Relaxed surfaces of ZnTi2 (I4/mmm)

Miller indices refer to the conventional cell with roughly a = 2.9 Å, c = 11.5 Å. A slab's termination, or an adsorbate's site, needn't be the most stable one. Unless it was free, the lattice is the bulk crystal's, which may come from another functional.

A (001) slab (6 Ti and 3 Zn atoms), relaxed in r2SCAN with the first 3 atoms held:
9
Lattice="3.0232 0 0 0 3.0232 0 0 0 28.8044" pbc="T T F"
Zn 1.512 1.512 12.627
Ti 0 0 14.354
Ti 1.512 1.512 16.177
Zn 0 0 7.336
Ti 1.512 1.512 9.035
Ti 0 0 10.913
Zn 0 0 17.886
Ti 1.512 1.512 19.589
Ti 0 0 21.327
